Relaxed structures from a DFT study of these cases, among others:
- the reaction Hf* + 4 F* + 2 Hacac(g) → Hf vacancy + HfF2(acac)2(g) + 2 HF(g) at a top Hf atom (originally bonded to 6 F) on HfF4(100)
- the etch reaction HfF4(s) + 2 Hacac(g) → HfF2(acac)2(g) + 2 HF(g) of bulk HfF4 (C2/c)
- the reaction Hf* + 4 F* + 2 Sn(acac)2(g) → Hf vacancy + HfF2(acac)2(g) + 2 SnF(acac)(g) at a top Hf atom (originally bonded to 6 F) on HfF4(100)
- a top Hf atom (originally bonded to 6 F) carrying 1 acac (the surface has 1 F fewer) on HfF4(100)
- a top Hf atom (originally bonded to 6 F) carrying 2 acac (the surface has 2 F fewer) on HfF4(100)
- the reaction Hf* + 4 F* → Hf vacancy + HfF4(g) at a top Hf atom (originally bonded to 6 F) on HfF4(100)
- the reaction Hf(acac)* + F* + Sn(acac)2(g) → Hf(acac)2* + SnF(acac)(g) at a top Hf atom (originally bonded to 6 F) on HfF4(100)
- the reaction Hf(acac)* + F* + Hacac(g) → Hf(acac)2* + HF(g) at a top Hf atom (originally bonded to 6 F) on HfF4(100)

They can include metastable forms and reference structures, such as a clean host or a free molecule. Learned potentials proposed many of the starting structures, and made any amorphous part.

A slab (C10F126H14Hf32O4), relaxed in r2SCAN+rVV10 with the first 54 atoms held:
186
Lattice="12.5099 0 0 -3.1301 12.1119 0 0 0 32.5" pbc="T T F"
F 6.862 3.337 6
F -0.847 4.198 6.009
F -0.958 9.393 6
F 3.844 10.254 6.009
F 12.185 1.041 6.611
F 3.534 3.062 6.595
F 4.365 7.097 6.611
F 8.224 9.118 6.595
F 9.27 5.714 6.898
F 1.45 11.769 6.898
F 7.005 0.626 7.086
F -0.815 6.682 7.086
F 9.272 3.13 7.294
F 1.452 9.186 7.294
Hf 7.364 2.529 7.61
Hf 10.753 4.718 7.566
Hf -0.456 8.585 7.61
Hf 2.933 10.774 7.566
F 1.586 2.205 8.095
F 6.276 8.261 8.095
F 4.196 5.037 8.199
F 8.885 11.093 8.199
F 5.468 2.561 8.308
F 10.158 8.617 8.308
F 11.482 2.902 8.389
F 3.661 8.958 8.389
Hf -0.117 1.059 8.47
Hf 3.429 3.119 8.461
Hf 4.573 7.115 8.47
Hf 8.118 9.175 8.461
F 7.421 4.031 8.985
F -0.319 5.206 9.028
F -0.399 10.087 8.985
F 4.371 11.262 9.028
F 1.973 4.347 9.243
F 6.662 10.404 9.243
F 10.512 0.708 9.254
F 3.602 1.217 9.28
F 8.157 1.512 9.276
F 6.129 6.044 9.302
F 2.691 6.764 9.254
F 8.292 7.274 9.28
F 0.337 7.568 9.277
F -1.691 12.1 9.302
F 9.638 5.04 9.384
F 1.818 11.096 9.384
F 0.243 1.979 10.409
F 4.248 3.604 10.396
Hf 7.881 5.522 10.368
Hf 1.084 5.927 10.354
F 4.932 8.034 10.41
F 8.938 9.661 10.396
Hf 0.06 11.578 10.368
Hf 5.774 11.983 10.354
F 7.153 0.309 11.408
F 0.601 4.203 11.449
F 6.285 4.604 11.419
F 2.771 5.401 11.426
F -0.662 6.36 11.415
F -1.532 10.644 11.408
F 7.469 11.458 11.415
F 4.668 0.396 11.5
F 2.284 0.909 11.524
F 9.431 1.512 11.526
F 8.656 3.914 11.47
F 9.353 6.442 11.507
F 6.978 6.981 11.517
F 1.626 7.581 11.495
F 0.852 9.977 11.46
F 5.304 10.26 11.459
F 0.005 0.388 12.346
Hf 0.912 2.28 12.335
F 2.781 3.074 12.33
Hf 4.383 4.426 12.315
F 4.682 6.446 12.349
Hf 5.607 8.319 12.336
Hf 9.079 10.482 12.305
F 7.473 9.141 12.369
F 5.167 2.575 12.744
F 11.421 2.564 12.725
F 3.61 8.641 12.712
F 9.852 8.623 12.739
Hf 5.96 0.714 13.106
F 7.549 2.069 13.105
Hf 9.425 2.879 13.132
F 10.351 4.743 13.064
Hf 10.653 6.761 13.117
F -0.265 8.124 13.075
Hf 1.611 8.916 13.115
F 2.508 10.813 13.096
F 0.908 3.626 13.935
F 5.687 4.771 13.94
F 5.599 9.656 13.945
F -2.121 10.816 13.914
F 4.487 11.827 13.905
F 4.015 0.538 13.971
F 9.738 0.995 14.03
F 1.619 1.23 14.022
F 8.093 4.182 14.048
F 3.181 4.834 13.983
F -0.221 5.797 13.971
F 8.741 6.548 14.016
F 1.925 7.016 13.97
F 6.293 7.259 14.034
F 0.257 10.244 13.992
F 7.865 10.975 13.971
F 6.079 1.41 15.048
F -1.701 7.536 15.032
F 2.317 9.228 15.049
Hf 6.112 11.329 15.044
F 10.199 3.208 15.065
Hf 1.466 5.288 15.101
Hf 7.126 5.688 15.137
Hf -0.651 11.748 15.058
F 0.679 0.002 16.087
F 8.316 0.767 16.131
F 7.028 9.79 16.072
F 2.158 3.636 16.171
F 6.74 3.849 16.176
F -0.191 4.473 16.166
F 0.548 6.867 16.178
F -1.065 10.012 16.19
F 4.53 10.453 16.152
F 1.117 11.276 16.155
F 8.868 5.181 16.262
F 2.906 6.048 16.29
F 5.447 5.978 16.314
F 7.613 7.263 16.317
F 10.581 0.046 16.436
F 2.837 1.162 16.404
Hf -0.925 8.082 16.948
Hf 6.899 1.982 16.989
Hf 10.461 4.125 16.969
F 9.592 8.51 17.002
Hf 2.643 10.148 16.972
F 4.885 2.322 17.161
F 11.556 2.314 17.184
F 3.519 8.315 17.18
F 6.234 0.048 17.334
F 8.828 2.868 17.29
F 10.878 6.147 17.321
F 0.924 9.018 17.325
Hf 12.04 0.43 17.778
Hf 7.671 8.798 17.814
Hf 2.928 2.648 17.88
F 5.861 7.883 17.889
F 3.906 4.419 17.996
Hf 4.21 6.519 18.025
F 9.005 10.575 18.093
F 1.305 1.13 18.356
O 2.268 6.32 18.794
F -1.019 8.214 18.832
F 6.659 10.126 18.782
F 6.92 2.123 18.869
O 1.497 3.689 18.855
F 10.578 4.077 18.862
F 2.699 10.191 18.864
O 5.719 5.588 19.13
F 8.352 7.753 19.25
F 11.14 0.686 19.42
F 3.607 1.927 19.497
H 8.26 5.042 19.73
O 4.193 7.641 19.77
C 1.56 6.428 19.85
H 1.687 8.571 19.874
C 0.989 4.013 20
C 6.378 5.879 20.194
H -0.502 2.551 20.361
C 0.941 5.32 20.449
H 7.157 3.935 20.522
C 7.508 4.968 20.52
C 1.395 7.752 20.52
C 5.038 7.856 20.711
C 0.417 2.914 20.826
H 5.249 9.931 20.839
H 1.121 2.08 20.861
H 0.368 7.872 20.859
C 6.081 6.981 20.995
H 0.4 5.504 21.366
H 2.041 7.765 21.403
H 7.976 5.218 21.468
C 4.856 9.126 21.468
H 3.798 9.335 21.622
H 0.186 3.249 21.834
H 6.727 7.196 21.833
H 5.395 9.123 22.413

A slab (C10F126H14Hf32O4), relaxed in r2SCAN+rVV10 with the first 54 atoms held:
186
Lattice="12.5099 0 0 -3.1301 12.1119 0 0 0 32.5" pbc="T T F"
F 6.862 3.337 6
F -0.847 4.198 6.009
F -0.958 9.393 6
F 3.844 10.254 6.009
F 12.185 1.041 6.611
F 3.534 3.062 6.595
F 4.365 7.097 6.611
F 8.224 9.118 6.595
F 9.27 5.714 6.898
F 1.45 11.769 6.898
F 7.005 0.626 7.086
F -0.815 6.682 7.086
F 9.272 3.13 7.294
F 1.452 9.186 7.294
Hf 7.364 2.529 7.61
Hf 10.753 4.718 7.566
Hf -0.456 8.585 7.61
Hf 2.933 10.774 7.566
F 1.586 2.205 8.095
F 6.276 8.261 8.095
F 4.196 5.037 8.199
F 8.885 11.093 8.199
F 5.468 2.561 8.308
F 10.158 8.617 8.308
F 11.482 2.902 8.389
F 3.661 8.958 8.389
Hf -0.117 1.059 8.47
Hf 3.429 3.119 8.461
Hf 4.573 7.115 8.47
Hf 8.118 9.175 8.461
F 7.421 4.031 8.985
F -0.319 5.206 9.028
F -0.399 10.087 8.985
F 4.371 11.262 9.028
F 1.973 4.347 9.243
F 6.662 10.404 9.243
F 10.512 0.708 9.254
F 3.602 1.217 9.28
F 8.157 1.512 9.276
F 6.129 6.044 9.302
F 2.691 6.764 9.254
F 8.292 7.274 9.28
F 0.337 7.568 9.277
F -1.691 12.1 9.302
F 9.638 5.04 9.384
F 1.818 11.096 9.384
F 0.243 1.979 10.409
F 4.248 3.604 10.396
Hf 7.881 5.522 10.368
Hf 1.084 5.927 10.354
F 4.932 8.034 10.41
F 8.938 9.661 10.396
Hf 0.06 11.578 10.368
Hf 5.774 11.983 10.354
F 7.157 0.302 11.416
F 0.61 4.206 11.448
F 6.286 4.605 11.426
F 2.783 5.411 11.418
F -0.656 6.359 11.442
F -1.532 10.644 11.401
F 7.467 11.46 11.423
F 4.667 0.393 11.505
F 2.284 0.911 11.52
F 9.438 1.518 11.505
F 8.654 3.907 11.451
F 9.348 6.44 11.521
F 6.976 6.979 11.516
F 1.617 7.58 11.497
F 0.849 9.969 11.451
F 5.301 10.256 11.455
Hf 0.915 2.278 12.338
F 2.783 3.079 12.328
Hf 4.382 4.426 12.312
Hf 5.608 8.322 12.338
Hf 9.084 10.482 12.306
F 0.003 0.392 12.355
F 4.695 6.446 12.37
F 7.473 9.139 12.355
F 5.172 2.578 12.742
F 11.423 2.572 12.71
F 3.606 8.628 12.716
F 9.849 8.619 12.739
Hf 5.957 0.711 13.112
F 7.554 2.058 13.093
Hf 9.425 2.874 13.108
F 10.338 4.746 13.054
Hf 10.646 6.764 13.138
F -0.27 8.119 13.11
Hf 1.605 8.921 13.11
F 2.522 10.806 13.079
F 0.904 3.642 13.93
F 5.592 9.667 13.934
F -2.109 10.817 13.899
F 4.466 11.835 13.95
F 4.039 0.545 13.994
F 9.739 0.97 13.991
F 1.644 1.243 14.016
F 8.063 4.181 14.004
F 3.18 4.845 13.973
F 5.674 4.771 13.96
F -0.272 5.799 14.044
F 8.741 6.548 14.047
F 1.906 7.003 13.967
F 6.34 7.268 14.042
F 0.269 10.267 13.968
F 7.876 10.934 13.979
F 6.094 1.45 15.049
F 10.175 3.191 15.023
F 2.316 9.214 15.044
Hf 6.132 11.335 15.047
Hf 1.475 5.285 15.106
Hf 7.131 5.659 15.126
F -1.753 7.591 15.065
Hf -0.656 11.754 15.083
F 0.678 -0.001 16.054
F 2.231 3.633 16.136
F 6.962 9.702 16.071
F -1.037 9.971 16.144
F 1.127 11.242 16.149
F 8.347 0.776 16.155
F 6.703 3.879 16.187
F -0.134 4.445 16.208
F 8.878 5.118 16.21
F 0.561 6.885 16.182
F 4.546 10.465 16.166
F 2.911 6.007 16.315
F 5.437 6.143 16.256
F 2.873 1.127 16.442
F 7.665 7.192 16.431
F 7.515 12.078 16.376
Hf 6.888 1.983 16.978
Hf 10.497 4.051 16.952
Hf -0.904 8.077 16.953
Hf 2.66 10.129 16.954
F 11.439 2.229 17.08
F 3.567 8.285 17.095
F 9.585 8.688 17.141
F 4.878 2.371 17.154
F 10.838 6.144 17.234
F 6.217 0.047 17.311
F 8.792 2.884 17.321
F 0.931 9.02 17.374
Hf 7.665 8.718 17.772
Hf 12.085 0.321 17.853
Hf 2.922 2.689 17.878
Hf 4.248 6.528 18.022
F 1.151 1.605 18.15
F 4.018 4.482 18.093
F 5.771 8.211 18.081
F 7.766 10.616 18.365
F -2.278 11.168 18.52
O 6.153 5.71 18.679
O 2.289 6.593 18.738
F 10.745 4.066 18.829
F -1.026 8.075 18.837
F 2.886 10.116 18.832
F 6.876 2.09 18.865
O 1.703 3.965 18.9
H 8.73 5.519 19.126
F 11.232 0.919 19.443
H 8.008 3.93 19.418
F 8.177 7.989 19.442
F 3.557 1.854 19.456
C 8.083 4.95 19.794
C 6.741 5.589 19.806
C 1.626 6.677 19.837
H 0.964 8.69 19.773
C 1.165 4.248 20.029
O 4.357 7.074 20.009
H -0.235 2.704 20.372
C 1.06 5.567 20.467
C 1.471 8.02 20.464
H 2.456 8.45 20.638
H 8.543 4.934 20.778
H 1.398 2.331 20.905
C 0.649 3.125 20.858
C 6.216 6.07 21.014
C 5.082 6.851 21.05
H 0.523 5.741 21.388
H 0.9 7.97 21.388
H 0.383 3.451 21.86
H 6.788 5.927 21.918
H 4.561 8.596 22.134
C 4.625 7.519 22.304
H 3.618 7.175 22.551
H 5.292 7.32 23.138

A slab (C10F126H14Hf32O4), relaxed in r2SCAN+rVV10 with the first 54 atoms held:
186
Lattice="12.5099 0 0 -3.1301 12.1119 0 0 0 32.5" pbc="T T F"
F 6.862 3.337 6
F -0.847 4.198 6.009
F -0.958 9.393 6
F 3.844 10.254 6.009
F 12.185 1.041 6.611
F 3.534 3.062 6.595
F 4.365 7.097 6.611
F 8.224 9.118 6.595
F 9.27 5.714 6.898
F 1.45 11.769 6.898
F 7.005 0.626 7.086
F -0.815 6.682 7.086
F 9.272 3.13 7.294
F 1.452 9.186 7.294
Hf 7.364 2.529 7.61
Hf 10.753 4.718 7.566
Hf -0.456 8.585 7.61
Hf 2.933 10.774 7.566
F 1.586 2.205 8.095
F 6.276 8.261 8.095
F 4.196 5.037 8.199
F 8.885 11.093 8.199
F 5.468 2.561 8.308
F 10.158 8.617 8.308
F 11.482 2.902 8.389
F 3.661 8.958 8.389
Hf -0.117 1.059 8.47
Hf 3.429 3.119 8.461
Hf 4.573 7.115 8.47
Hf 8.118 9.175 8.461
F 7.421 4.031 8.985
F -0.319 5.206 9.028
F -0.399 10.087 8.985
F 4.371 11.262 9.028
F 1.973 4.347 9.243
F 6.662 10.404 9.243
F 10.512 0.708 9.254
F 3.602 1.217 9.28
F 8.157 1.512 9.276
F 6.129 6.044 9.302
F 2.691 6.764 9.254
F 8.292 7.274 9.28
F 0.337 7.568 9.277
F -1.691 12.1 9.302
F 9.638 5.04 9.384
F 1.818 11.096 9.384
F 0.243 1.979 10.409
F 4.248 3.604 10.396
Hf 7.881 5.522 10.368
Hf 1.084 5.927 10.354
F 4.932 8.034 10.41
F 8.938 9.661 10.396
Hf 0.06 11.578 10.368
Hf 5.774 11.983 10.354
F 7.16 0.306 11.416
F 0.599 4.203 11.447
F 6.288 4.6 11.424
F 2.765 5.394 11.425
F -0.647 6.372 11.442
F 0.851 9.954 11.432
F -1.532 10.652 11.404
F 7.464 11.456 11.423
F 4.661 0.381 11.518
F 2.285 0.923 11.512
F 9.446 1.511 11.516
F 8.662 3.908 11.456
F 9.367 6.449 11.49
F 6.98 6.978 11.518
F 1.621 7.573 11.512
F 5.296 10.258 11.462
F 0 0.395 12.345
Hf 0.915 2.278 12.328
Hf 4.383 4.423 12.315
F 4.683 6.437 12.325
Hf 5.603 8.324 12.339
Hf 9.075 10.486 12.309
F 2.785 3.081 12.352
F 7.472 9.136 12.36
F 5.184 2.572 12.735
F 11.43 2.566 12.724
F 9.857 8.627 12.727
F 3.607 8.617 12.751
Hf 5.975 0.707 13.122
F 7.564 2.053 13.099
Hf 9.438 2.863 13.122
F 10.345 4.747 13.052
Hf 10.638 6.771 13.121
F -0.272 8.13 13.139
Hf 1.597 8.936 13.105
F 2.54 10.803 13.058
F 0.891 3.645 13.929
F 8.714 6.55 13.95
F 0.26 10.324 13.909
F -2.123 10.83 13.894
F 4.056 0.57 14.012
F 9.734 0.976 14.037
F 1.644 1.252 14.005
F 8.076 4.179 13.983
F 5.669 4.764 13.95
F 3.165 4.872 13.985
F -0.27 5.801 14.018
F 1.903 7.022 13.998
F 6.272 7.238 14.011
F 5.613 9.654 13.96
F 7.87 10.93 13.994
F 4.48 11.828 13.976
F 10.166 3.212 15.045
F 2.245 9.269 15.042
F 6.123 1.436 15.063
Hf 1.423 5.29 15.078
Hf 7.171 5.668 15.077
F -1.79 7.545 15.064
Hf 6.149 11.309 15.106
Hf -0.665 11.766 15.068
F 0.679 0.015 16.042
F 2.215 3.661 16.124
F -1.04 9.959 16.082
F 8.347 0.736 16.228
F 6.738 3.855 16.152
F -0.156 4.443 16.211
F 8.877 5.17 16.194
F 0.54 6.9 16.188
F 7.622 7.323 16.18
F 6.943 9.749 16.192
F 4.481 10.444 16.167
F 1.093 11.289 16.164
F 5.501 6.002 16.293
F 10.666 0.003 16.404
F 2.847 1.158 16.435
F 2.853 5.995 16.365
Hf 6.901 1.988 16.985
Hf 10.463 4.078 16.991
Hf -0.957 8.088 16.975
F 3.356 8.261 17.041
Hf 2.604 10.168 16.96
F 4.873 2.342 17.118
F 11.387 2.256 17.185
F 10.861 6.149 17.25
F 9.589 8.722 17.181
F 8.772 2.907 17.327
F 6.196 0.065 17.373
F 0.877 9.063 17.398
F 5.642 8.143 17.673
Hf 2.954 2.73 17.835
Hf 4.227 6.566 17.841
Hf 12.149 0.317 17.867
Hf 7.63 8.566 17.874
F 4.143 4.497 17.977
F 1.134 1.789 18.113
F 8.106 10.541 18.293
F -2.02 11.387 18.536
F 8.34 6.927 18.576
F 2.886 10.085 18.835
F 6.823 2.209 18.867
F 10.606 4.143 18.878
O 1.855 4.174 18.877
F -0.974 8.078 18.872
O 2.758 6.757 19.169
O 5.489 6.36 19.406
F 11.323 0.847 19.5
F 3.544 1.976 19.476
O 7.03 8.702 19.852
C 1.227 4.389 19.966
H -0.277 2.907 20.126
C 1.858 6.793 20.099
H 1.166 8.78 20.063
H 6.066 3.893 20.299
C 1.127 5.686 20.498
C 5.969 5.994 20.537
H 1.297 2.408 20.723
C 0.6 3.247 20.684
C 1.664 8.108 20.766
H 4.546 4.473 20.94
C 5.628 4.618 20.992
C 7.243 8.11 20.964
H 2.629 8.561 20.996
H 0.461 5.822 21.337
C 6.767 6.838 21.309
H 9.111 8.908 21.522
H 0.286 3.526 21.686
H 1.053 8.018 21.66
C 8.097 8.864 21.931
H 5.985 4.411 21.998
H 7.744 9.894 21.996
H 7.078 6.456 22.271
H 8.126 8.408 22.917

A slab (C10F126H14Hf32O4), relaxed in r2SCAN+rVV10 with the first 54 atoms held:
186
Lattice="12.5099 0 0 -3.1301 12.1119 0 0 0 32.5" pbc="T T F"
F 6.862 3.337 6
F -0.847 4.198 6.009
F -0.958 9.393 6
F 3.844 10.254 6.009
F 12.185 1.041 6.611
F 3.534 3.062 6.595
F 4.365 7.097 6.611
F 8.224 9.118 6.595
F 9.27 5.714 6.898
F 1.45 11.769 6.898
F 7.005 0.626 7.086
F -0.815 6.682 7.086
F 9.272 3.13 7.294
F 1.452 9.186 7.294
Hf 7.364 2.529 7.61
Hf 10.753 4.718 7.566
Hf -0.456 8.585 7.61
Hf 2.933 10.774 7.566
F 1.586 2.205 8.095
F 6.276 8.261 8.095
F 4.196 5.037 8.199
F 8.885 11.093 8.199
F 5.468 2.561 8.308
F 10.158 8.617 8.308
F 11.482 2.902 8.389
F 3.661 8.958 8.389
Hf -0.117 1.059 8.47
Hf 3.429 3.119 8.461
Hf 4.573 7.115 8.47
Hf 8.118 9.175 8.461
F 7.421 4.031 8.985
F -0.319 5.206 9.028
F -0.399 10.087 8.985
F 4.371 11.262 9.028
F 1.973 4.347 9.243
F 6.662 10.404 9.243
F 10.512 0.708 9.254
F 3.602 1.217 9.28
F 8.157 1.512 9.276
F 6.129 6.044 9.302
F 2.691 6.764 9.254
F 8.292 7.274 9.28
F 0.337 7.568 9.277
F -1.691 12.1 9.302
F 9.638 5.04 9.384
F 1.818 11.096 9.384
F 0.243 1.979 10.409
F 4.248 3.604 10.396
Hf 7.881 5.522 10.368
Hf 1.084 5.927 10.354
F 4.932 8.034 10.41
F 8.938 9.661 10.396
Hf 0.06 11.578 10.368
Hf 5.774 11.983 10.354
F 7.153 0.314 11.408
F 0.608 4.201 11.442
F 6.288 4.601 11.422
F 2.777 5.399 11.415
F -0.663 6.357 11.416
F -1.536 10.65 11.409
F 7.47 11.459 11.417
F 4.665 0.402 11.497
F 2.285 0.915 11.523
F 9.427 1.514 11.522
F 8.659 3.918 11.476
F 9.356 6.44 11.508
F 6.982 6.981 11.519
F 1.626 7.573 11.506
F 0.836 9.971 11.458
F 5.301 10.261 11.458
Hf 0.912 2.278 12.337
Hf 4.384 4.426 12.313
F 4.692 6.444 12.337
Hf 5.607 8.321 12.335
Hf 9.078 10.482 12.305
F 0.005 0.388 12.354
F 2.787 3.077 12.355
F 7.471 9.142 12.363
F 5.171 2.574 12.75
F 11.417 2.569 12.712
F 3.612 8.632 12.708
F 9.846 8.623 12.742
F 2.511 10.811 13.046
Hf 5.963 0.709 13.106
F 7.553 2.063 13.114
Hf 9.426 2.875 13.136
F 10.344 4.746 13.088
Hf 10.651 6.764 13.12
F -0.272 8.131 13.072
Hf 1.614 8.921 13.11
F 0.891 3.631 13.914
F 5.604 9.658 13.946
F -2.108 10.807 13.916
F 4.48 11.818 13.919
F 4.017 0.512 13.975
F 9.75 0.978 14.012
F 1.616 1.22 14.031
F 5.678 4.771 13.951
F 3.171 4.905 13.956
F -0.211 5.804 13.952
F 8.725 6.551 14.01
F 1.913 7.062 14.018
F 6.282 7.257 14.038
F 0.273 10.221 14.027
F 7.882 10.961 13.979
F 8.081 4.18 14.051
F -1.724 7.531 15.045
F 2.39 9.299 15.02
F 6.077 1.407 15.05
F 10.178 3.192 15.068
Hf 1.46 5.283 15.095
Hf 7.126 5.69 15.132
Hf 6.129 11.326 15.056
Hf -0.657 11.732 15.068
F 2.254 3.618 16.019
F 8.329 0.797 16.106
F -0.187 4.444 16.146
F 7.038 9.768 16.076
F -2.45 12.08 16.121
F 6.73 3.865 16.193
F 0.504 6.825 16.172
F -1.063 9.995 16.216
F 4.555 10.483 16.165
F 1.127 11.275 16.18
F 8.875 5.192 16.258
F 5.434 5.992 16.321
F 7.605 7.288 16.309
F 2.827 1.147 16.396
F 2.836 6.08 16.363
F 10.579 0.039 16.456
Hf 6.901 1.983 16.974
Hf 10.466 4.116 16.979
Hf -0.919 8.064 16.968
Hf 2.657 10.131 16.955
F 3.651 8.329 17.058
F 9.598 8.487 17.108
F 4.895 2.273 17.155
F 11.543 2.295 17.155
F 0.983 8.951 17.22
F 8.815 2.88 17.299
F 6.283 0.027 17.353
F 10.882 6.137 17.354
Hf 12.042 0.45 17.813
Hf 2.887 2.664 17.821
F 3.913 4.418 17.851
Hf 7.637 8.758 17.851
Hf 4.184 6.537 18.025
F 8.853 10.585 18.137
F 6.075 7.466 18.189
F 1.334 1.089 18.386
F 1.374 3.643 18.478
F 6.386 10.013 18.614
F -0.903 8.245 18.849
F 6.9 2.129 18.867
F 10.591 4.055 18.86
O 2.526 10.202 18.912
O 2.381 6.254 18.986
F 11.167 0.743 19.456
F 3.588 2.122 19.509
O 4.025 8.099 19.494
F 8.367 8.069 19.463
O 4.992 5.598 19.688
H 5.547 0.561 19.939
H 0.075 5.237 19.865
C 2.102 5.756 20.137
C 2.853 10.604 20.112
H 0.332 6.872 20.442
C 0.677 5.842 20.548
C 4.434 8.747 20.486
H 1.075 11.691 20.486
C 2.154 11.829 20.579
C 4.416 5.03 20.684
H 6.197 7.556 20.754
C 3.791 9.952 20.872
H 5.675 3.372 20.958
C 3.053 5.142 20.962
C 5.57 8.24 21.319
C 5.316 4.219 21.551
H 0.519 5.493 21.565
H 2.405 12.068 21.61
H 6.168 9.068 21.697
H 6.194 4.808 21.824
H 4.078 10.403 21.811
H 2.69 4.671 21.864
H 5.158 7.705 22.182
H 4.814 3.849 22.442
